Relaxed structures from a DFT study of these cases:
- BCl3 adsorbed on Si0.5Ge0.5(100)-(2×1), with one H on each dimer atom
- the reaction Ge-H* + BCl3 → Ge-Cl* + BHCl2 on Si0.5Ge0.5(100)-(2×1), with one H on each dimer atom
- the reaction Si-H* + BCl3 → Si-Cl* + BHCl2 on Si0.5Ge0.5(100)-(2×1), with one H on each dimer atom

They can include metastable forms and reference structures, such as a clean host or a free molecule. Learned potentials proposed many of the starting structures, and made any amorphous part.

A slab (BCl3Ge28H24Si28), relaxed in r2SCAN+rVV10 with the first 32 atoms held:
84
Lattice="11.0667 0 0 0 11.0667 0 0 0 27.5" pbc="T T F"
H 3.598 0.842 6.015
H 9.121 0.841 6.006
H 4.704 1.916 6.021
H 10.257 1.954 6.036
H 0.807 3.582 6.037
H 6.372 3.599 6.017
H 1.93 4.685 6.029
H 7.483 4.721 6.046
H 9.133 6.326 6.044
H 3.584 6.371 6
H 4.724 7.488 6.036
H 10.237 7.505 6.044
H 0.831 9.102 6.049
H 6.342 9.119 6.042
H 1.928 10.234 6.017
H 7.467 10.225 6.018
Ge 2.767 0 6.959
Ge 8.3 0 6.959
Si 0 2.767 6.959
Ge 5.533 2.767 6.959
Ge 2.767 5.533 6.959
Si 8.3 5.533 6.959
Si 0 8.3 6.959
Si 5.533 8.3 6.959
Si 1.383 1.383 8.343
Ge 6.917 1.383 8.343
Si 4.15 4.15 8.343
Ge 9.683 4.15 8.343
Si 1.383 6.917 8.343
Si 6.917 6.917 8.343
Ge 4.15 9.683 8.343
Ge 9.683 9.683 8.343
Si 2.725 2.808 9.675
Si 0.052 5.512 9.702
Ge 5.532 5.533 9.721
Ge 2.753 8.276 9.742
Si 8.259 8.303 9.689
Si 5.549 11.048 9.714
Ge 11.064 0.044 9.761
Ge 8.331 2.74 9.787
Ge 4.119 1.385 10.985
Ge 9.67 6.901 10.984
Si 1.369 4.13 11.137
Si 6.931 4.162 11.06
Si 1.395 9.699 11.056
Si 9.715 1.399 11.229
Ge 4.16 6.917 11.223
Ge 6.906 9.668 11.168
Si 8.283 5.542 12.348
Ge 5.532 2.777 12.37
Ge 11.055 8.323 12.367
Si 2.769 11.055 12.352
Si 0.038 2.765 12.579
Ge 2.727 5.492 12.625
Si 5.534 8.307 12.635
Ge 8.34 11.06 12.635
Si 1.46 1.286 13.816
Ge 9.633 4.239 13.847
Si 6.993 6.842 13.827
Si 4.08 9.774 13.835
Ge 6.828 1.436 13.932
Ge 1.287 6.989 13.942
Si 9.78 9.61 13.911
Ge 4.219 4.073 13.961
Si 4.997 0.451 15.11
Si 6.077 5.078 15.09
Si 10.511 6.055 15.133
Ge 8.791 7.787 15.115
Ge 2.265 8.886 15.13
Si 0.508 10.596 15.068
Ge 3.257 2.164 15.15
Ge 7.78 3.323 15.156
H 5.348 0.035 16.5
H 5.769 5.523 16.48
H 10.823 5.653 16.535
H 8.358 8.151 16.543
H 0.164 11.012 16.46
H 2.818 2.475 16.586
H 8.183 2.993 16.603
H 2.669 8.569 16.576
Cl 2.646 5.489 17.378
B 4.055 5.419 18.402
Cl 4.723 3.875 18.853
Cl 4.755 6.891 19.01

A slab (BCl3Ge28H24Si28), relaxed in r2SCAN+rVV10 with the first 32 atoms held:
84
Lattice="11.0667 0 0 0 11.0667 0 0 0 27.5" pbc="T T F"
H 3.598 0.842 6.015
H 9.121 0.841 6.006
H 4.704 1.916 6.021
H 10.257 1.954 6.036
H 0.807 3.582 6.037
H 6.372 3.599 6.017
H 1.93 4.685 6.029
H 7.483 4.721 6.046
H 9.133 6.326 6.044
H 3.584 6.371 6
H 4.724 7.488 6.036
H 10.237 7.505 6.044
H 0.831 9.102 6.049
H 6.342 9.119 6.042
H 1.928 10.234 6.017
H 7.467 10.225 6.018
Ge 2.767 0 6.959
Ge 8.3 0 6.959
Si 0 2.767 6.959
Ge 5.533 2.767 6.959
Ge 2.767 5.533 6.959
Si 8.3 5.533 6.959
Si 0 8.3 6.959
Si 5.533 8.3 6.959
Si 1.383 1.383 8.343
Ge 6.917 1.383 8.343
Si 4.15 4.15 8.343
Ge 9.683 4.15 8.343
Si 1.383 6.917 8.343
Si 6.917 6.917 8.343
Ge 4.15 9.683 8.343
Ge 9.683 9.683 8.343
Si 2.726 2.804 9.675
Si 0.05 5.512 9.704
Ge 5.534 5.536 9.721
Ge 2.753 8.28 9.739
Si 8.258 8.302 9.69
Si 5.55 11.045 9.716
Ge 11.062 0.045 9.76
Ge 8.331 2.743 9.784
Ge 4.119 1.381 10.987
Ge 9.664 6.899 10.99
Si 1.368 4.126 11.134
Si 6.931 4.162 11.058
Si 1.4 9.705 11.054
Si 9.708 1.398 11.225
Ge 4.165 6.928 11.218
Ge 6.907 9.664 11.173
Ge 5.541 2.768 12.363
Si 8.28 5.538 12.361
Ge 11.059 8.323 12.362
Si 2.773 11.053 12.36
Ge 8.327 0.003 12.638
Si 0.034 2.755 12.571
Ge 2.739 5.495 12.604
Si 5.529 8.317 12.649
Si 1.454 1.286 13.813
Ge 9.628 4.216 13.849
Si 6.953 6.819 13.845
Ge 6.815 1.433 13.949
Ge 4.229 4.079 13.931
Ge 1.309 6.991 13.922
Si 9.801 9.648 13.904
Si 4.083 9.786 13.86
Ge 8.855 7.737 14.971
Si 4.967 0.485 15.131
Ge 3.239 2.2 15.126
Si 6.062 5.051 15.13
Si 10.568 6.009 15.121
Ge 2.275 8.875 15.139
Si 0.529 10.596 15.091
Ge 7.779 3.308 15.168
H 5.265 0.133 16.54
H 5.703 5.443 16.52
H 10.849 5.67 16.544
H 8.428 8.139 16.491
H 0.189 11.016 16.478
H 2.805 2.556 16.556
H 8.197 2.968 16.605
H 2.664 8.521 16.581
Cl 8.152 10.622 17.038
Cl 6.009 8.451 17.195
B 7.721 8.928 17.485
Cl 8.503 8.274 18.948

A slab (BCl3Ge28H24Si28), relaxed in r2SCAN+rVV10 with the first 32 atoms held:
84
Lattice="11.0667 0 0 0 11.0667 0 0 0 27.5" pbc="T T F"
H 3.598 0.842 6.015
H 9.121 0.841 6.006
H 4.704 1.916 6.021
H 10.257 1.954 6.036
H 0.807 3.582 6.037
H 6.372 3.599 6.017
H 1.93 4.685 6.029
H 7.483 4.721 6.046
H 9.133 6.326 6.044
H 3.584 6.371 6
H 4.724 7.488 6.036
H 10.237 7.505 6.044
H 0.831 9.102 6.049
H 6.342 9.119 6.042
H 1.928 10.234 6.017
H 7.467 10.225 6.018
Ge 2.767 0 6.959
Ge 8.3 0 6.959
Si 0 2.767 6.959
Ge 5.533 2.767 6.959
Ge 2.767 5.533 6.959
Si 8.3 5.533 6.959
Si 0 8.3 6.959
Si 5.533 8.3 6.959
Si 1.383 1.383 8.343
Ge 6.917 1.383 8.343
Si 4.15 4.15 8.343
Ge 9.683 4.15 8.343
Si 1.383 6.917 8.343
Si 6.917 6.917 8.343
Ge 4.15 9.683 8.343
Ge 9.683 9.683 8.343
Si 2.725 2.807 9.675
Si 0.052 5.512 9.702
Ge 5.533 5.533 9.721
Ge 2.754 8.276 9.741
Si 8.259 8.303 9.689
Si 5.549 11.048 9.714
Ge 11.064 0.045 9.761
Ge 8.331 2.74 9.787
Ge 4.119 1.386 10.986
Ge 9.67 6.901 10.984
Si 1.369 4.13 11.137
Si 6.931 4.162 11.06
Si 1.396 9.698 11.055
Si 9.714 1.399 11.229
Ge 4.161 6.917 11.222
Ge 6.906 9.668 11.168
Si 8.285 5.542 12.349
Ge 5.531 2.779 12.372
Ge 11.055 8.323 12.367
Si 2.77 11.053 12.35
Si 0.037 2.764 12.577
Ge 2.728 5.493 12.624
Si 5.535 8.307 12.636
Ge 8.339 11.06 12.636
Si 1.459 1.284 13.811
Ge 9.633 4.238 13.848
Si 6.994 6.842 13.827
Si 4.081 9.775 13.835
Ge 6.827 1.438 13.935
Ge 1.288 6.989 13.939
Si 9.78 9.609 13.912
Ge 4.218 4.074 13.963
Si 4.994 0.454 15.111
Ge 3.251 2.165 15.147
Si 6.077 5.08 15.092
Si 10.516 6.053 15.134
Ge 8.793 7.785 15.116
Ge 2.266 8.885 15.129
Si 0.509 10.597 15.067
Ge 7.78 3.324 15.158
H 5.344 0.039 16.501
H 5.772 5.533 16.481
H 10.834 5.652 16.535
H 8.359 8.15 16.544
H 0.166 11.016 16.459
H 2.799 2.473 16.578
H 8.182 2.993 16.605
H 2.669 8.564 16.576
Cl 2.703 5.472 17.441
B 4.117 5.259 18.44
Cl 4.756 3.663 18.718
Cl 4.855 6.641 19.197

A slab (BCl3Ge28H24Si28), relaxed in r2SCAN+rVV10 with the first 32 atoms held:
84
Lattice="11.0667 0 0 0 11.0667 0 0 0 27.5" pbc="T T F"
H 3.598 0.842 6.015
H 9.121 0.841 6.006
H 4.704 1.916 6.021
H 10.257 1.954 6.036
H 0.807 3.582 6.037
H 6.372 3.599 6.017
H 1.93 4.685 6.029
H 7.483 4.721 6.046
H 9.133 6.326 6.044
H 3.584 6.371 6
H 4.724 7.488 6.036
H 10.237 7.505 6.044
H 0.831 9.102 6.049
H 6.342 9.119 6.042
H 1.928 10.234 6.017
H 7.467 10.225 6.018
Ge 2.767 0 6.959
Ge 8.3 0 6.959
Si 0 2.767 6.959
Ge 5.533 2.767 6.959
Ge 2.767 5.533 6.959
Si 8.3 5.533 6.959
Si 0 8.3 6.959
Si 5.533 8.3 6.959
Si 1.383 1.383 8.343
Ge 6.917 1.383 8.343
Si 4.15 4.15 8.343
Ge 9.683 4.15 8.343
Si 1.383 6.917 8.343
Si 6.917 6.917 8.343
Ge 4.15 9.683 8.343
Ge 9.683 9.683 8.343
Si 2.724 2.806 9.676
Si 0.05 5.512 9.704
Ge 5.532 5.534 9.721
Ge 2.752 8.28 9.738
Si 8.26 8.301 9.69
Si 5.55 11.045 9.716
Ge 11.065 0.048 9.761
Ge 8.331 2.742 9.784
Ge 4.117 1.382 10.987
Ge 9.666 6.898 10.988
Si 1.367 4.125 11.138
Si 6.938 4.166 11.058
Si 1.393 9.699 11.055
Si 9.715 1.405 11.226
Ge 4.157 6.92 11.217
Ge 6.908 9.666 11.17
Ge 5.543 2.771 12.361
Si 8.284 5.54 12.361
Ge 11.058 8.318 12.364
Si 2.768 11.051 12.358
Si 0.025 2.775 12.587
Ge 2.715 5.504 12.615
Si 5.536 8.299 12.634
Ge 8.35 11.061 12.63
Si 1.421 1.269 13.818
Si 6.988 6.839 13.836
Si 4.079 9.758 13.836
Ge 6.849 1.443 13.931
Ge 4.248 4.119 13.932
Ge 9.634 4.249 13.874
Ge 1.277 6.982 13.945
Si 9.786 9.61 13.902
Ge 3.31 2.148 14.993
Si 5.033 0.422 15.101
Si 6.083 5.083 15.129
Ge 8.784 7.801 15.107
Ge 2.271 8.863 15.135
Si 0.51 10.568 15.09
Ge 7.785 3.324 15.175
Si 10.502 6.075 15.156
H 5.325 0.065 16.519
H 2.854 2.521 16.512
H 5.731 5.502 16.513
H 8.35 8.182 16.529
H 0.158 10.96 16.481
H 8.182 2.972 16.615
H 10.797 5.733 16.569
H 2.677 8.53 16.577
Cl 0.395 2.895 17.077
Cl 2.615 4.985 17.152
B 2.102 3.292 17.495
Cl 2.761 2.537 18.969

A slab (BCl3Ge28H24Si28), relaxed in r2SCAN+rVV10 with the first 32 atoms held:
84
Lattice="11.0667 0 0 0 11.0667 0 0 0 27.5" pbc="T T F"
H 3.598 0.842 6.015
H 9.121 0.841 6.006
H 4.704 1.916 6.021
H 10.257 1.954 6.036
H 0.807 3.582 6.037
H 6.372 3.599 6.017
H 1.93 4.685 6.029
H 7.483 4.721 6.046
H 9.133 6.326 6.044
H 3.584 6.371 6
H 4.724 7.488 6.036
H 10.237 7.505 6.044
H 0.831 9.102 6.049
H 6.342 9.119 6.042
H 1.928 10.234 6.017
H 7.467 10.225 6.018
Ge 2.767 0 6.959
Ge 8.3 0 6.959
Si 0 2.767 6.959
Ge 5.533 2.767 6.959
Ge 2.767 5.533 6.959
Si 8.3 5.533 6.959
Si 0 8.3 6.959
Si 5.533 8.3 6.959
Si 1.383 1.383 8.343
Ge 6.917 1.383 8.343
Si 4.15 4.15 8.343
Ge 9.683 4.15 8.343
Si 1.383 6.917 8.343
Si 6.917 6.917 8.343
Ge 4.15 9.683 8.343
Ge 9.683 9.683 8.343
Si 2.726 2.807 9.675
Si 0.05 5.515 9.702
Ge 5.533 5.533 9.721
Ge 2.752 8.278 9.742
Si 8.258 8.304 9.689
Si 5.552 11.046 9.713
Ge 11.063 0.045 9.761
Ge 8.332 2.738 9.786
Ge 4.124 1.385 10.983
Ge 9.666 6.902 10.987
Si 1.367 4.13 11.133
Si 6.933 4.16 11.059
Si 1.393 9.701 11.057
Si 9.713 1.396 11.231
Ge 4.162 6.92 11.22
Ge 6.907 9.669 11.171
Si 2.774 11.055 12.347
Ge 5.538 2.772 12.369
Si 8.281 5.54 12.351
Ge 11.048 8.329 12.37
Si 0.034 2.766 12.574
Ge 2.728 5.494 12.614
Si 5.538 8.306 12.639
Ge 8.338 11.06 12.645
Si 1.464 1.291 13.802
Ge 9.631 4.237 13.848
Si 6.991 6.835 13.833
Si 4.082 9.776 13.835
Ge 6.83 1.44 13.948
Ge 4.225 4.077 13.945
Ge 1.285 6.986 13.928
Si 9.772 9.607 13.929
Si 0.522 10.596 15.049
Si 4.986 0.459 15.112
Ge 3.251 2.181 15.14
Si 6.064 5.081 15.107
Si 10.524 6.046 15.133
Ge 8.792 7.768 15.123
Ge 2.267 8.877 15.123
Ge 7.778 3.334 15.164
H 0.218 11.053 16.436
H 5.316 0.041 16.506
H 5.721 5.5 16.499
H 10.863 5.645 16.53
H 8.341 8.102 16.549
H 2.814 2.517 16.575
H 8.192 3.016 16.608
H 2.656 8.55 16.573
Cl 8.286 11.022 17.529
B 9.748 10.795 18.453
Cl 10.379 9.19 18.706
Cl 10.545 1.101 19.164

A slab (BCl3Ge28H24Si28), relaxed in r2SCAN+rVV10 with the first 32 atoms held:
84
Lattice="11.0667 0 0 0 11.0667 0 0 0 27.5" pbc="T T F"
H 3.598 0.842 6.015
H 9.121 0.841 6.006
H 4.704 1.916 6.021
H 10.257 1.954 6.036
H 0.807 3.582 6.037
H 6.372 3.599 6.017
H 1.93 4.685 6.029
H 7.483 4.721 6.046
H 9.133 6.326 6.044
H 3.584 6.371 6
H 4.724 7.488 6.036
H 10.237 7.505 6.044
H 0.831 9.102 6.049
H 6.342 9.119 6.042
H 1.928 10.234 6.017
H 7.467 10.225 6.018
Ge 2.767 0 6.959
Ge 8.3 0 6.959
Si 0 2.767 6.959
Ge 5.533 2.767 6.959
Ge 2.767 5.533 6.959
Si 8.3 5.533 6.959
Si 0 8.3 6.959
Si 5.533 8.3 6.959
Si 1.383 1.383 8.343
Ge 6.917 1.383 8.343
Si 4.15 4.15 8.343
Ge 9.683 4.15 8.343
Si 1.383 6.917 8.343
Si 6.917 6.917 8.343
Ge 4.15 9.683 8.343
Ge 9.683 9.683 8.343
Si 2.725 2.808 9.675
Si 0.052 5.513 9.703
Ge 5.531 5.534 9.72
Ge 2.754 8.277 9.742
Si 8.259 8.303 9.689
Si 5.55 11.047 9.715
Ge 11.064 0.044 9.76
Ge 8.332 2.74 9.787
Ge 4.118 1.386 10.985
Ge 9.668 6.901 10.986
Si 1.37 4.13 11.137
Si 6.929 4.162 11.057
Si 1.396 9.7 11.056
Si 9.716 1.397 11.227
Ge 4.161 6.917 11.223
Ge 6.905 9.666 11.169
Si 8.277 5.544 12.348
Ge 5.533 2.777 12.368
Ge 11.057 8.322 12.367
Si 2.768 11.057 12.352
Si 0.04 2.763 12.574
Ge 2.731 5.491 12.624
Si 5.535 8.305 12.639
Ge 8.341 11.058 12.634
Si 1.46 1.288 13.818
Ge 9.63 4.234 13.834
Si 6.99 6.838 13.838
Si 4.079 9.776 13.832
Ge 6.829 1.435 13.931
Ge 1.294 6.99 13.941
Si 9.781 9.61 13.911
Ge 4.226 4.073 13.96
Si 4.996 0.452 15.107
Ge 3.258 2.168 15.15
Si 6.078 5.073 15.111
Si 10.512 6.051 15.111
Ge 8.795 7.785 15.116
Ge 2.265 8.891 15.13
Si 0.507 10.598 15.07
Ge 7.785 3.32 15.153
H 5.348 0.034 16.496
H 5.76 5.49 16.508
H 10.813 5.625 16.508
H 8.376 8.144 16.549
H 0.162 11.013 16.462
H 2.826 2.487 16.587
H 8.202 2.984 16.595
H 2.673 8.58 16.575
Cl 2.88 5.565 17.374
B 1.483 5.622 18.415
Cl 0.852 7.159 18.936
Cl 0.76 4.14 18.971

A slab (ClGe28H23Si28), relaxed in r2SCAN+rVV10 with the first 32 atoms held:
80
Lattice="11.0667 0 0 0 11.0667 0 0 0 27.5" pbc="T T F"
H 3.598 0.842 6.015
H 9.121 0.841 6.005
H 4.704 1.916 6.021
H 10.257 1.954 6.036
H 0.807 3.582 6.037
H 6.372 3.599 6.017
H 1.93 4.685 6.029
H 7.483 4.721 6.046
H 9.133 6.326 6.044
H 3.584 6.371 6
H 4.724 7.489 6.036
H 10.237 7.505 6.044
H 0.831 9.102 6.049
H 6.342 9.119 6.042
H 1.928 10.234 6.017
H 7.467 10.225 6.018
Ge 2.767 0 6.959
Ge 8.3 0 6.959
Si 0 2.767 6.959
Ge 5.533 2.767 6.959
Ge 2.767 5.533 6.959
Si 8.3 5.533 6.959
Si 0 8.3 6.959
Si 5.533 8.3 6.959
Si 1.383 1.383 8.343
Ge 6.917 1.383 8.343
Si 4.15 4.15 8.343
Ge 9.683 4.15 8.343
Si 1.383 6.917 8.343
Si 6.917 6.917 8.343
Ge 4.15 9.683 8.343
Ge 9.683 9.683 8.343
Si 2.726 2.806 9.673
Si 0.05 5.512 9.703
Ge 5.532 5.535 9.722
Ge 2.753 8.279 9.742
Si 8.258 8.302 9.686
Si 5.55 11.047 9.714
Ge 11.065 0.045 9.76
Ge 8.333 2.741 9.787
Ge 4.118 1.383 10.986
Ge 9.666 6.902 10.986
Si 1.37 4.127 11.132
Si 6.934 4.165 11.059
Si 1.396 9.702 11.057
Si 9.715 1.398 11.229
Ge 4.162 6.921 11.224
Ge 6.906 9.664 11.166
Ge 5.535 2.779 12.366
Si 8.277 5.547 12.358
Ge 11.052 8.326 12.364
Si 2.768 11.058 12.358
Si 0.044 2.76 12.576
Ge 2.724 5.494 12.615
Si 5.535 8.311 12.642
Ge 8.345 11.049 12.631
Si 1.459 1.286 13.827
Ge 9.655 4.248 13.84
Si 6.989 6.847 13.846
Si 4.077 9.777 13.841
Ge 6.817 1.409 13.923
Ge 4.217 4.076 13.948
Ge 1.282 6.987 13.928
Si 9.783 9.606 13.917
Si 4.986 0.454 15.122
Ge 7.762 3.334 15.092
Si 6.045 5.096 15.111
Si 10.524 6.054 15.144
Ge 8.798 7.783 15.128
Ge 2.262 8.876 15.126
Si 0.507 10.593 15.079
Ge 3.255 2.179 15.152
H 5.349 0.04 16.508
H 5.742 5.468 16.523
H 10.868 5.647 16.536
H 0.163 11.005 16.471
H 2.83 2.526 16.586
H 8.371 8.155 16.555
H 2.664 8.533 16.569
Cl 8.338 2.85 17.151

A slab (ClGe28H23Si28), relaxed in r2SCAN+rVV10 with the first 32 atoms held:
80
Lattice="11.0667 0 0 0 11.0667 0 0 0 27.5" pbc="T T F"
H 3.598 0.842 6.015
H 9.121 0.841 6.005
H 4.704 1.916 6.021
H 10.257 1.954 6.036
H 0.807 3.582 6.037
H 6.372 3.599 6.017
H 1.93 4.685 6.029
H 7.483 4.721 6.046
H 9.133 6.326 6.044
H 3.584 6.371 6
H 4.724 7.489 6.036
H 10.237 7.505 6.044
H 0.831 9.102 6.049
H 6.342 9.119 6.042
H 1.928 10.234 6.017
H 7.467 10.225 6.018
Ge 2.767 0 6.959
Ge 8.3 0 6.959
Si 0 2.767 6.959
Ge 5.533 2.767 6.959
Ge 2.767 5.533 6.959
Si 8.3 5.533 6.959
Si 0 8.3 6.959
Si 5.533 8.3 6.959
Si 1.383 1.383 8.343
Ge 6.917 1.383 8.343
Si 4.15 4.15 8.343
Ge 9.683 4.15 8.343
Si 1.383 6.917 8.343
Si 6.917 6.917 8.343
Ge 4.15 9.683 8.343
Ge 9.683 9.683 8.343
Si 2.725 2.806 9.675
Si 0.05 5.512 9.703
Ge 5.534 5.533 9.72
Ge 2.754 8.278 9.742
Si 8.257 8.305 9.688
Si 5.549 11.047 9.715
Ge 11.065 0.044 9.76
Ge 8.333 2.741 9.786
Ge 4.118 1.384 10.987
Ge 9.663 6.9 10.983
Si 1.367 4.127 11.134
Si 6.934 4.163 11.059
Si 1.395 9.701 11.056
Si 9.715 1.397 11.228
Ge 4.165 6.921 11.219
Ge 6.906 9.668 11.172
Ge 5.536 2.775 12.364
Si 8.278 5.548 12.356
Ge 11.047 8.325 12.361
Si 2.768 11.057 12.357
Si 0.039 2.76 12.578
Ge 2.735 5.489 12.611
Si 5.535 8.307 12.643
Ge 8.34 11.062 12.638
Si 1.459 1.287 13.825
Ge 9.628 4.229 13.844
Si 6.987 6.84 13.846
Si 4.08 9.778 13.84
Ge 6.829 1.442 13.934
Ge 4.227 4.075 13.948
Ge 1.299 6.991 13.918
Si 9.78 9.612 13.914
Si 4.994 0.46 15.113
Ge 3.257 2.18 15.149
Si 6.065 5.078 15.116
Si 10.524 6.056 15.101
Ge 8.793 7.789 15.119
Ge 2.264 8.879 15.129
Si 0.508 10.593 15.076
Ge 7.777 3.327 15.166
H 5.347 0.044 16.502
H 5.72 5.491 16.508
H 0.163 11.006 16.467
H 2.831 2.523 16.583
H 8.192 2.983 16.603
H 8.395 8.13 16.562
H 2.662 8.53 16.57
Cl 11.01 5.495 17.044
